Relaxed structures from a DFT study of the reaction BH3(g) → BH2* + H* (dissociative adsorption; BH2 goes to the As atom and H to the Si atom) at the two atoms of one dimer (bare Si and bare As) on clean Si(001)-2×1

They can include metastable forms and reference structures, such as a clean host or a free molecule. Learned potentials proposed many of the starting structures, and made any amorphous part.

A slab (AsBH35Si111, net moment 1 μB), relaxed in r2SCAN+rVV10 with the first 64 atoms held:
148
Lattice="15.3748 0 0 0 15.3748 0 0 0 25" pbc="T T F"
H 1.922 0.789 6
H 5.766 0.789 6
H 9.609 0.789 6
H 13.453 0.789 6
H 1.922 3.055 6
H 5.766 3.055 6
H 9.609 3.055 6
H 13.453 3.055 6
H 1.922 4.633 6
H 5.766 4.633 6
H 9.609 4.633 6
H 13.453 4.633 6
H 1.922 6.899 6
H 5.766 6.899 6
H 9.609 6.899 6
H 13.453 6.899 6
H 1.922 8.476 6
H 5.766 8.476 6
H 9.609 8.476 6
H 13.453 8.476 6
H 1.922 10.742 6
H 5.766 10.742 6
H 9.609 10.742 6
H 13.453 10.742 6
H 1.922 12.32 6
H 5.766 12.32 6
H 9.609 12.32 6
H 13.453 12.32 6
H 1.922 14.586 6
H 5.766 14.586 6
H 9.609 14.586 6
H 13.453 14.586 6
Si 1.922 1.922 6.968
Si 5.766 1.922 6.968
Si 9.609 1.922 6.968
Si 13.453 1.922 6.968
Si 1.922 5.766 6.968
Si 5.766 5.766 6.968
Si 9.609 5.766 6.968
Si 13.453 5.766 6.968
Si 1.922 9.609 6.968
Si 5.766 9.609 6.968
Si 9.609 9.609 6.968
Si 13.453 9.609 6.968
Si 1.922 13.453 6.968
Si 5.766 13.453 6.968
Si 9.609 13.453 6.968
Si 13.453 13.453 6.968
Si 0 1.922 8.327
Si 3.844 1.922 8.327
Si 7.687 1.922 8.327
Si 11.531 1.922 8.327
Si 0 5.766 8.327
Si 3.844 5.766 8.327
Si 7.687 5.766 8.327
Si 11.531 5.766 8.327
Si 0 9.609 8.327
Si 3.844 9.609 8.327
Si 7.687 9.609 8.327
Si 11.531 9.609 8.327
Si 0 13.453 8.327
Si 3.844 13.453 8.327
Si 7.687 13.453 8.327
Si 11.531 13.453 8.327
Si 3.866 0 9.687
Si 7.629 -0.001 9.683
Si 15.316 -0.001 9.68
Si 3.906 3.843 9.684
Si 7.67 3.843 9.687
Si 11.581 3.845 9.69
Si 15.35 3.845 9.69
Si 3.859 7.688 9.685
Si 7.624 7.688 9.673
Si 11.558 7.689 9.675
Si 15.316 7.688 9.678
Si 3.904 11.532 9.681
Si 7.673 11.533 9.687
Si 11.588 11.53 9.688
Si 15.351 11.53 9.69
Si 11.554 15.371 9.679
Si 1.894 0 10.941
Si 1.95 3.844 10.941
Si 1.89 7.688 10.943
Si 9.585 7.69 10.912
Si 1.95 11.531 10.94
Si 9.59 15.368 10.934
Si 9.627 3.843 10.962
Si 9.635 11.533 10.957
Si 5.744 0.001 11.146
Si 5.794 3.837 11.144
Si 5.742 7.687 11.134
Si 13.435 7.692 11.133
Si 5.793 11.538 11.138
Si 13.43 15.369 11.134
Si 13.467 3.85 11.15
Si 13.472 11.524 11.153
Si 9.614 5.793 12.243
Si 9.635 9.592 12.247
Si 1.925 1.922 12.268
Si 9.595 1.902 12.259
Si 1.918 5.765 12.269
Si 1.918 9.611 12.269
Si 1.924 13.453 12.267
Si 9.611 13.459 12.282
Si 13.462 1.913 12.541
Si 5.757 5.77 12.542
Si 5.751 9.611 12.536
Si 5.779 1.918 12.565
Si 13.445 5.784 12.553
Si 13.44 9.598 12.564
Si 5.771 13.453 12.557
Si 13.455 13.454 12.553
Si 0.11 1.81 13.803
Si 7.826 1.796 13.8
Si 3.741 2.03 13.804
Si 11.427 1.951 13.776
Si 3.735 5.657 13.804
Si 7.81 5.809 13.756
Si 11.385 5.827 13.76
Si 0.101 5.875 13.805
Si 0.102 9.499 13.806
Si 7.798 9.586 13.755
Si 11.385 9.622 13.783
Si 3.733 9.721 13.805
Si 3.738 13.347 13.804
Si 11.433 13.335 13.819
Si 0.109 13.559 13.803
Si 7.796 13.576 13.823
Si 2.853 0.002 14.538
Si 0.985 3.844 14.536
Si 2.856 7.688 14.538
Si 0.989 11.528 14.539
Si 8.727 11.568 14.538
Si 10.505 15.336 14.575
Si 8.527 3.82 14.749
Si 8.552 7.7 14.934
Si 10.871 3.884 14.989
As 10.968 7.707 15.213
Si 10.939 11.478 15.214
Si 8.286 0.002 15.296
Si 3.211 3.843 15.263
Si 0.634 7.687 15.263
Si 3.215 11.535 15.266
Si 0.63 15.372 15.264
H 8.341 3.851 16.345
B 9.725 3.876 16.672
H 9.711 4.931 17.24
H 9.739 2.85 17.286

A slab (AsBH35Si111, net moment 1 μB), relaxed in r2SCAN+rVV10 with the first 64 atoms held:
148
Lattice="15.3748 0 0 0 15.3748 0 0 0 25" pbc="T T F"
H 1.922 0.789 6
H 5.766 0.789 6
H 9.609 0.789 6
H 13.453 0.789 6
H 1.922 3.055 6
H 5.766 3.055 6
H 9.609 3.055 6
H 13.453 3.055 6
H 1.922 4.633 6
H 5.766 4.633 6
H 9.609 4.633 6
H 13.453 4.633 6
H 1.922 6.899 6
H 5.766 6.899 6
H 9.609 6.899 6
H 13.453 6.899 6
H 1.922 8.476 6
H 5.766 8.476 6
H 9.609 8.476 6
H 13.453 8.476 6
H 1.922 10.742 6
H 5.766 10.742 6
H 9.609 10.742 6
H 13.453 10.742 6
H 1.922 12.32 6
H 5.766 12.32 6
H 9.609 12.32 6
H 13.453 12.32 6
H 1.922 14.586 6
H 5.766 14.586 6
H 9.609 14.586 6
H 13.453 14.586 6
Si 1.922 1.922 6.968
Si 5.766 1.922 6.968
Si 9.609 1.922 6.968
Si 13.453 1.922 6.968
Si 1.922 5.766 6.968
Si 5.766 5.766 6.968
Si 9.609 5.766 6.968
Si 13.453 5.766 6.968
Si 1.922 9.609 6.968
Si 5.766 9.609 6.968
Si 9.609 9.609 6.968
Si 13.453 9.609 6.968
Si 1.922 13.453 6.968
Si 5.766 13.453 6.968
Si 9.609 13.453 6.968
Si 13.453 13.453 6.968
Si 0 1.922 8.327
Si 3.844 1.922 8.327
Si 7.687 1.922 8.327
Si 11.531 1.922 8.327
Si 0 5.766 8.327
Si 3.844 5.766 8.327
Si 7.687 5.766 8.327
Si 11.531 5.766 8.327
Si 0 9.609 8.327
Si 3.844 9.609 8.327
Si 7.687 9.609 8.327
Si 11.531 9.609 8.327
Si 0 13.453 8.327
Si 3.844 13.453 8.327
Si 7.687 13.453 8.327
Si 11.531 13.453 8.327
Si 7.632 0.001 9.685
Si 3.9 3.843 9.68
Si 7.664 3.845 9.686
Si 15.349 3.846 9.688
Si 11.569 3.853 9.697
Si 3.86 7.686 9.685
Si 7.63 7.684 9.682
Si 11.55 7.681 9.686
Si 15.318 7.688 9.677
Si 3.906 11.532 9.679
Si 7.674 11.533 9.683
Si 11.6 11.533 9.679
Si 15.358 11.531 9.688
Si 3.865 15.373 9.684
Si 11.552 15.372 9.682
Si 15.318 15.373 9.677
Si 1.896 -0.001 10.938
Si 9.592 0.004 10.946
Si 1.946 3.843 10.94
Si 1.892 7.687 10.942
Si 9.583 7.669 10.949
Si 1.955 11.531 10.941
Si 9.646 11.545 10.934
Si 9.611 3.874 10.976
Si 5.783 3.836 11.136
Si 13.465 3.853 11.145
Si 5.742 7.674 11.135
Si 13.437 7.692 11.131
Si 5.794 11.533 11.134
Si 13.481 11.528 11.148
Si 5.742 15.371 11.14
Si 13.434 15.368 11.131
Si 9.662 9.612 12.215
Si 1.926 1.92 12.265
Si 9.587 1.929 12.256
Si 1.918 5.764 12.269
Si 9.567 5.786 12.335
Si 1.929 9.61 12.269
Si 1.927 13.454 12.266
Si 9.619 13.457 12.28
Si 5.772 1.913 12.548
Si 13.475 1.915 12.529
Si 5.758 5.756 12.545
Si 5.752 9.603 12.527
Si 13.453 5.781 12.551
Si 13.457 9.601 12.554
Si 5.771 13.448 12.551
Si 13.462 13.454 12.551
Si 7.826 9.596 13.692
Si 0.115 1.809 13.801
Si 7.814 1.832 13.771
Si 3.743 2.027 13.798
Si 11.443 1.966 13.757
Si 3.736 5.654 13.799
Si 11.404 5.828 13.775
Si 0.105 5.878 13.808
Si 0.112 9.5 13.804
Si 11.405 9.643 13.764
Si 3.742 9.715 13.809
Si 3.742 13.346 13.803
Si 11.441 13.339 13.814
Si 0.114 13.561 13.804
Si 7.796 13.564 13.815
Si 7.744 5.744 13.86
Si 2.854 0.001 14.536
Si 0.988 3.844 14.534
Si 2.862 7.683 14.541
Si 0.996 11.529 14.536
Si 8.743 11.565 14.52
Si 10.508 15.348 14.544
Si 10.766 3.875 14.939
Si 8.37 3.761 14.985
Si 8.612 7.829 15.005
Si 8.29 0.017 15.237
As 11.014 7.739 15.204
Si 10.953 11.485 15.216
Si 3.213 3.841 15.256
Si 0.638 7.689 15.265
Si 3.221 11.533 15.264
Si 0.63 15.373 15.27
H 6.234 6.96 15.856
B 7.404 6.732 16
H 7.872 3.653 16.381
H 7.78 5.94 16.804

A slab (AsBH35Si111, net moment 1 μB), relaxed in r2SCAN+rVV10 with the first 64 atoms held:
148
Lattice="15.3748 0 0 0 15.3748 0 0 0 25" pbc="T T F"
H 1.922 0.789 6
H 5.766 0.789 6
H 9.609 0.789 6
H 13.453 0.789 6
H 1.922 3.055 6
H 5.766 3.055 6
H 9.609 3.055 6
H 13.453 3.055 6
H 1.922 4.633 6
H 5.766 4.633 6
H 9.609 4.633 6
H 13.453 4.633 6
H 1.922 6.899 6
H 5.766 6.899 6
H 9.609 6.899 6
H 13.453 6.899 6
H 1.922 8.476 6
H 5.766 8.476 6
H 9.609 8.476 6
H 13.453 8.476 6
H 1.922 10.742 6
H 5.766 10.742 6
H 9.609 10.742 6
H 13.453 10.742 6
H 1.922 12.32 6
H 5.766 12.32 6
H 9.609 12.32 6
H 13.453 12.32 6
H 1.922 14.586 6
H 5.766 14.586 6
H 9.609 14.586 6
H 13.453 14.586 6
Si 1.922 1.922 6.968
Si 5.766 1.922 6.968
Si 9.609 1.922 6.968
Si 13.453 1.922 6.968
Si 1.922 5.766 6.968
Si 5.766 5.766 6.968
Si 9.609 5.766 6.968
Si 13.453 5.766 6.968
Si 1.922 9.609 6.968
Si 5.766 9.609 6.968
Si 9.609 9.609 6.968
Si 13.453 9.609 6.968
Si 1.922 13.453 6.968
Si 5.766 13.453 6.968
Si 9.609 13.453 6.968
Si 13.453 13.453 6.968
Si 0 1.922 8.327
Si 3.844 1.922 8.327
Si 7.687 1.922 8.327
Si 11.531 1.922 8.327
Si 0 5.766 8.327
Si 3.844 5.766 8.327
Si 7.687 5.766 8.327
Si 11.531 5.766 8.327
Si 0 9.609 8.327
Si 3.844 9.609 8.327
Si 7.687 9.609 8.327
Si 11.531 9.609 8.327
Si 0 13.453 8.327
Si 3.844 13.453 8.327
Si 7.687 13.453 8.327
Si 11.531 13.453 8.327
Si 3.869 0 9.688
Si 7.631 0.001 9.684
Si 11.553 0.003 9.679
Si 15.319 0.002 9.678
Si 3.903 3.842 9.68
Si 7.674 3.842 9.687
Si 11.588 3.844 9.687
Si 15.35 3.845 9.691
Si 3.862 7.688 9.686
Si 7.624 7.687 9.674
Si 11.557 7.685 9.675
Si 15.318 7.686 9.676
Si 3.906 11.532 9.684
Si 7.666 11.532 9.686
Si 11.575 11.53 9.69
Si 15.35 11.53 9.691
Si 1.896 0 10.939
Si 9.591 0.005 10.938
Si 1.949 3.844 10.94
Si 1.892 7.687 10.941
Si 9.585 7.682 10.913
Si 1.95 11.532 10.942
Si 9.637 3.843 10.957
Si 9.621 11.527 10.962
Si 13.432 0.01 11.13
Si 5.791 3.838 11.135
Si 5.744 7.691 11.138
Si 13.436 7.68 11.129
Si 5.79 11.537 11.146
Si 13.463 11.525 11.147
Si 5.747 15.371 11.149
Si 13.47 3.851 11.155
Si 9.632 5.782 12.25
Si 9.59 9.578 12.245
Si 1.923 1.922 12.266
Si 9.61 1.917 12.283
Si 1.917 5.765 12.268
Si 1.92 9.609 12.269
Si 1.927 13.455 12.268
Si 9.573 13.467 12.261
Si 5.75 5.763 12.533
Si 5.767 9.607 12.55
Si 13.452 9.59 12.547
Si 13.471 13.465 12.532
Si 5.768 1.923 12.555
Si 13.454 1.921 12.556
Si 13.438 5.779 12.566
Si 5.785 13.455 12.568
Si 11.387 9.501 13.74
Si 0.11 1.813 13.803
Si 7.792 1.809 13.82
Si 3.737 2.028 13.803
Si 11.432 2.047 13.823
Si 3.733 5.657 13.803
Si 7.793 5.794 13.755
Si 11.382 5.759 13.786
Si 0.101 5.875 13.804
Si 0.104 9.496 13.806
Si 7.812 9.608 13.778
Si 3.738 9.718 13.802
Si 3.745 13.348 13.802
Si 7.824 13.527 13.819
Si 11.429 13.473 13.755
Si 0.112 13.565 13.803
Si 0.988 3.846 14.537
Si 8.721 3.814 14.542
Si 2.856 7.69 14.538
Si 0.985 11.529 14.533
Si 2.856 15.373 14.539
Si 10.469 0.062 14.574
Si 10.657 11.497 14.745
Si 8.518 7.687 14.934
Si 8.32 11.549 14.99
Si 10.935 3.903 15.213
As 10.939 7.664 15.226
Si 0.631 0.002 15.267
Si 3.212 3.843 15.262
Si 0.633 7.684 15.264
Si 3.209 11.533 15.258
Si 8.258 15.366 15.274
H 10.868 11.505 16.335
B 9.478 11.494 16.668
H 9.486 10.436 17.229
H 9.495 12.515 17.292

A slab (AsBH35Si111, net moment 1 μB), relaxed in r2SCAN+rVV10 with the first 64 atoms held:
148
Lattice="15.3748 0 0 0 15.3748 0 0 0 25" pbc="T T F"
H 1.922 0.789 6
H 5.766 0.789 6
H 9.609 0.789 6
H 13.453 0.789 6
H 1.922 3.055 6
H 5.766 3.055 6
H 9.609 3.055 6
H 13.453 3.055 6
H 1.922 4.633 6
H 5.766 4.633 6
H 9.609 4.633 6
H 13.453 4.633 6
H 1.922 6.899 6
H 5.766 6.899 6
H 9.609 6.899 6
H 13.453 6.899 6
H 1.922 8.476 6
H 5.766 8.476 6
H 9.609 8.476 6
H 13.453 8.476 6
H 1.922 10.742 6
H 5.766 10.742 6
H 9.609 10.742 6
H 13.453 10.742 6
H 1.922 12.32 6
H 5.766 12.32 6
H 9.609 12.32 6
H 13.453 12.32 6
H 1.922 14.586 6
H 5.766 14.586 6
H 9.609 14.586 6
H 13.453 14.586 6
Si 1.922 1.922 6.968
Si 5.766 1.922 6.968
Si 9.609 1.922 6.968
Si 13.453 1.922 6.968
Si 1.922 5.766 6.968
Si 5.766 5.766 6.968
Si 9.609 5.766 6.968
Si 13.453 5.766 6.968
Si 1.922 9.609 6.968
Si 5.766 9.609 6.968
Si 9.609 9.609 6.968
Si 13.453 9.609 6.968
Si 1.922 13.453 6.968
Si 5.766 13.453 6.968
Si 9.609 13.453 6.968
Si 13.453 13.453 6.968
Si 0 1.922 8.327
Si 3.844 1.922 8.327
Si 7.687 1.922 8.327
Si 11.531 1.922 8.327
Si 0 5.766 8.327
Si 3.844 5.766 8.327
Si 7.687 5.766 8.327
Si 11.531 5.766 8.327
Si 0 9.609 8.327
Si 3.844 9.609 8.327
Si 7.687 9.609 8.327
Si 11.531 9.609 8.327
Si 0 13.453 8.327
Si 3.844 13.453 8.327
Si 7.687 13.453 8.327
Si 11.531 13.453 8.327
Si 7.632 0.001 9.685
Si 3.9 3.843 9.679
Si 7.664 3.845 9.686
Si 15.349 3.846 9.688
Si 11.569 3.853 9.697
Si 3.86 7.686 9.685
Si 7.63 7.684 9.682
Si 11.55 7.681 9.686
Si 15.318 7.688 9.677
Si 3.906 11.532 9.679
Si 7.674 11.533 9.683
Si 11.6 11.533 9.679
Si 15.358 11.531 9.688
Si 3.865 15.373 9.684
Si 11.552 15.372 9.682
Si 15.318 15.373 9.678
Si 1.896 -0.001 10.938
Si 9.592 0.004 10.946
Si 1.946 3.844 10.94
Si 1.892 7.687 10.942
Si 9.583 7.669 10.949
Si 1.955 11.531 10.941
Si 9.646 11.545 10.934
Si 9.611 3.874 10.976
Si 5.783 3.836 11.135
Si 13.465 3.853 11.145
Si 5.742 7.674 11.135
Si 13.437 7.692 11.132
Si 5.794 11.533 11.133
Si 13.481 11.528 11.148
Si 5.741 15.371 11.14
Si 13.434 15.368 11.131
Si 9.662 9.612 12.215
Si 1.926 1.92 12.265
Si 9.587 1.929 12.256
Si 1.918 5.764 12.269
Si 9.566 5.786 12.336
Si 1.929 9.609 12.269
Si 1.928 13.454 12.266
Si 9.619 13.457 12.28
Si 5.772 1.913 12.548
Si 13.475 1.915 12.529
Si 5.758 5.756 12.545
Si 5.752 9.603 12.527
Si 13.453 5.781 12.552
Si 13.457 9.601 12.554
Si 5.771 13.448 12.551
Si 13.461 13.454 12.551
Si 7.826 9.596 13.692
Si 0.115 1.809 13.801
Si 7.813 1.832 13.771
Si 3.743 2.027 13.798
Si 11.443 1.966 13.757
Si 3.736 5.654 13.799
Si 11.404 5.828 13.775
Si 0.105 5.878 13.808
Si 0.112 9.5 13.804
Si 11.405 9.643 13.764
Si 3.743 9.715 13.809
Si 3.742 13.346 13.803
Si 11.44 13.339 13.815
Si 0.114 13.561 13.803
Si 7.796 13.564 13.815
Si 7.744 5.744 13.86
Si 2.856 0.001 14.536
Si 0.989 3.844 14.534
Si 2.862 7.683 14.541
Si 0.996 11.529 14.536
Si 8.743 11.565 14.521
Si 10.507 15.348 14.545
Si 10.766 3.875 14.939
Si 8.369 3.761 14.986
Si 8.613 7.83 15.006
Si 8.289 0.017 15.237
As 11.015 7.74 15.204
Si 10.953 11.485 15.216
Si 3.213 3.841 15.257
Si 0.637 7.689 15.266
Si 3.221 11.533 15.263
Si 0.631 15.373 15.268
H 6.234 6.962 15.856
B 7.405 6.733 16.001
H 7.871 3.653 16.381
H 7.78 5.941 16.804

A slab (AsBH35Si111, net moment 1 μB), relaxed in r2SCAN+rVV10 with the first 64 atoms held:
148
Lattice="15.3748 0 0 0 15.3748 0 0 0 25" pbc="T T F"
H 1.922 0.789 6
H 5.766 0.789 6
H 9.609 0.789 6
H 13.453 0.789 6
H 1.922 3.055 6
H 5.766 3.055 6
H 9.609 3.055 6
H 13.453 3.055 6
H 1.922 4.633 6
H 5.766 4.633 6
H 9.609 4.633 6
H 13.453 4.633 6
H 1.922 6.899 6
H 5.766 6.899 6
H 9.609 6.899 6
H 13.453 6.899 6
H 1.922 8.476 6
H 5.766 8.476 6
H 9.609 8.476 6
H 13.453 8.476 6
H 1.922 10.742 6
H 5.766 10.742 6
H 9.609 10.742 6
H 13.453 10.742 6
H 1.922 12.32 6
H 5.766 12.32 6
H 9.609 12.32 6
H 13.453 12.32 6
H 1.922 14.586 6
H 5.766 14.586 6
H 9.609 14.586 6
H 13.453 14.586 6
Si 1.922 1.922 6.968
Si 5.766 1.922 6.968
Si 9.609 1.922 6.968
Si 13.453 1.922 6.968
Si 1.922 5.766 6.968
Si 5.766 5.766 6.968
Si 9.609 5.766 6.968
Si 13.453 5.766 6.968
Si 1.922 9.609 6.968
Si 5.766 9.609 6.968
Si 9.609 9.609 6.968
Si 13.453 9.609 6.968
Si 1.922 13.453 6.968
Si 5.766 13.453 6.968
Si 9.609 13.453 6.968
Si 13.453 13.453 6.968
Si 0 1.922 8.327
Si 3.844 1.922 8.327
Si 7.687 1.922 8.327
Si 11.531 1.922 8.327
Si 0 5.766 8.327
Si 3.844 5.766 8.327
Si 7.687 5.766 8.327
Si 11.531 5.766 8.327
Si 0 9.609 8.327
Si 3.844 9.609 8.327
Si 7.687 9.609 8.327
Si 11.531 9.609 8.327
Si 0 13.453 8.327
Si 3.844 13.453 8.327
Si 7.687 13.453 8.327
Si 11.531 13.453 8.327
Si 3.864 0 9.69
Si 7.637 0 9.695
Si 11.544 0 9.694
Si 15.316 0 9.683
Si 3.896 3.842 9.68
Si 7.66 3.84 9.677
Si 11.587 3.843 9.683
Si 15.354 3.845 9.685
Si 3.86 7.687 9.685
Si 7.638 7.687 9.682
Si 11.566 7.687 9.674
Si 15.32 7.688 9.683
Si 3.895 11.532 9.68
Si 7.659 11.535 9.676
Si 11.588 11.532 9.683
Si 15.354 11.53 9.685
Si 1.895 0 10.947
Si 1.945 3.842 10.946
Si 9.621 3.821 10.931
Si 1.896 7.687 10.95
Si 9.605 7.687 10.93
Si 1.945 11.533 10.946
Si 9.621 11.554 10.929
Si 9.585 0 10.978
Si 5.745 0.001 11.15
Si 13.429 0.001 11.14
Si 5.785 3.83 11.132
Si 13.475 3.84 11.143
Si 5.748 7.688 11.134
Si 13.433 7.688 11.142
Si 5.785 11.544 11.132
Si 13.475 11.535 11.143
Si 9.625 5.75 12.216
Si 9.625 9.626 12.215
Si 1.925 1.921 12.272
Si 9.62 1.929 12.3
Si 1.917 5.763 12.27
Si 1.917 9.611 12.27
Si 9.62 13.445 12.299
Si 1.924 13.453 12.273
Si 5.734 5.759 12.526
Si 5.733 9.616 12.526
Si 5.766 1.924 12.56
Si 13.462 1.919 12.551
Si 13.455 5.766 12.551
Si 13.456 9.61 12.552
Si 5.765 13.451 12.559
Si 13.461 13.456 12.55
Si 11.386 5.598 13.742
Si 7.795 5.706 13.724
Si 7.794 9.668 13.723
Si 11.385 9.777 13.742
Si 0.112 1.813 13.803
Si 7.794 1.813 13.819
Si 3.736 2.029 13.805
Si 11.445 2.028 13.81
Si 3.726 5.651 13.81
Si 0.106 5.866 13.808
Si 0.107 9.509 13.808
Si 3.726 9.724 13.809
Si 3.736 13.346 13.805
Si 11.445 13.345 13.811
Si 0.111 13.561 13.804
Si 7.793 13.562 13.818
Si 2.859 0 14.537
Si 0.989 3.838 14.541
Si 2.857 7.688 14.53
Si 0.987 11.536 14.542
Si 10.581 0 14.556
Si 8.742 3.777 14.593
Si 8.745 11.598 14.587
Si 8.582 7.688 14.688
As 10.948 7.688 14.911
Si 8.354 -0.001 15.241
Si 0.636 0 15.262
Si 3.213 3.839 15.271
Si 10.972 3.85 15.293
Si 0.637 7.687 15.256
Si 3.212 11.538 15.272
Si 10.972 11.526 15.294
H 8.441 7.688 16.295
B 9.782 7.691 16.658
H 9.84 6.642 17.222
H 9.838 8.743 17.217

A slab (AsBH35Si111, net moment 1 μB), relaxed in r2SCAN+rVV10 with the first 64 atoms held:
148
Lattice="15.3748 0 0 0 15.3748 0 0 0 25" pbc="T T F"
H 1.922 0.789 6
H 5.766 0.789 6
H 9.609 0.789 6
H 13.453 0.789 6
H 1.922 3.055 6
H 5.766 3.055 6
H 9.609 3.055 6
H 13.453 3.055 6
H 1.922 4.633 6
H 5.766 4.633 6
H 9.609 4.633 6
H 13.453 4.633 6
H 1.922 6.899 6
H 5.766 6.899 6
H 9.609 6.899 6
H 13.453 6.899 6
H 1.922 8.476 6
H 5.766 8.476 6
H 9.609 8.476 6
H 13.453 8.476 6
H 1.922 10.742 6
H 5.766 10.742 6
H 9.609 10.742 6
H 13.453 10.742 6
H 1.922 12.32 6
H 5.766 12.32 6
H 9.609 12.32 6
H 13.453 12.32 6
H 1.922 14.586 6
H 5.766 14.586 6
H 9.609 14.586 6
H 13.453 14.586 6
Si 1.922 1.922 6.968
Si 5.766 1.922 6.968
Si 9.609 1.922 6.968
Si 13.453 1.922 6.968
Si 1.922 5.766 6.968
Si 5.766 5.766 6.968
Si 9.609 5.766 6.968
Si 13.453 5.766 6.968
Si 1.922 9.609 6.968
Si 5.766 9.609 6.968
Si 9.609 9.609 6.968
Si 13.453 9.609 6.968
Si 1.922 13.453 6.968
Si 5.766 13.453 6.968
Si 9.609 13.453 6.968
Si 13.453 13.453 6.968
Si 0 1.922 8.327
Si 3.844 1.922 8.327
Si 7.687 1.922 8.327
Si 11.531 1.922 8.327
Si 0 5.766 8.327
Si 3.844 5.766 8.327
Si 7.687 5.766 8.327
Si 11.531 5.766 8.327
Si 0 9.609 8.327
Si 3.844 9.609 8.327
Si 7.687 9.609 8.327
Si 11.531 9.609 8.327
Si 0 13.453 8.327
Si 3.844 13.453 8.327
Si 7.687 13.453 8.327
Si 11.531 13.453 8.327
Si 3.865 0 9.688
Si 7.628 0 9.684
Si 11.548 0 9.685
Si 15.312 0 9.681
Si 3.903 3.84 9.675
Si 7.682 3.846 9.692
Si 11.583 3.848 9.69
Si 15.361 3.841 9.679
Si 3.856 7.687 9.682
Si 7.623 7.687 9.681
Si 11.543 7.687 9.687
Si 15.312 7.687 9.676
Si 3.903 11.535 9.675
Si 7.682 11.529 9.692
Si 11.583 11.527 9.69
Si 15.362 11.534 9.679
Si 1.892 0 10.939
Si 9.582 0 10.945
Si 1.953 3.842 10.938
Si 1.888 7.687 10.937
Si 9.572 7.687 10.947
Si 1.953 11.533 10.938
Si 9.639 3.872 10.982
Si 9.639 11.503 10.982
Si 5.743 0 11.147
Si 13.427 0 11.14
Si 5.788 3.829 11.124
Si 13.485 3.833 11.126
Si 5.733 7.687 11.133
Si 13.429 7.687 11.132
Si 5.788 11.545 11.123
Si 13.485 11.542 11.126
Si 1.926 1.921 12.266
Si 9.615 1.924 12.275
Si 1.919 5.765 12.263
Si 9.611 5.808 12.321
Si 1.918 9.61 12.263
Si 9.611 9.568 12.321
Si 1.926 13.454 12.267
Si 9.615 13.451 12.276
Si 13.458 1.92 12.548
Si 5.736 5.747 12.515
Si 13.469 5.751 12.522
Si 5.736 9.627 12.515
Si 13.469 9.624 12.522
Si 13.457 13.454 12.547
Si 5.774 1.922 12.556
Si 5.774 13.452 12.555
Si 0.11 1.812 13.8
Si 7.805 1.814 13.815
Si 3.74 2.029 13.803
Si 11.435 2.033 13.806
Si 3.731 5.654 13.796
Si 11.452 5.674 13.77
Si 7.727 5.814 13.798
Si 0.105 5.869 13.795
Si 0.105 9.504 13.795
Si 7.726 9.559 13.798
Si 3.73 9.722 13.796
Si 11.452 9.701 13.77
Si 3.741 13.346 13.803
Si 11.435 13.342 13.806
Si 0.109 13.561 13.8
Si 7.805 13.559 13.815
Si 2.854 0 14.538
Si 10.554 0 14.547
Si 0.992 3.841 14.533
Si 8.705 3.837 14.54
Si 2.858 7.688 14.531
Si 0.992 11.531 14.533
Si 8.703 11.536 14.54
Si 8.092 7.687 15.132
As 11.345 7.687 15.076
Si 10.928 3.87 15.24
Si 10.927 11.505 15.241
Si 0.629 -0.001 15.262
Si 8.329 -0.001 15.268
Si 3.215 3.844 15.261
Si 0.628 7.686 15.252
Si 3.215 11.531 15.262
H 12.648 7.687 15.858
B 9.7 7.688 16.339
H 9.76 6.665 16.97
H 9.76 8.712 16.968
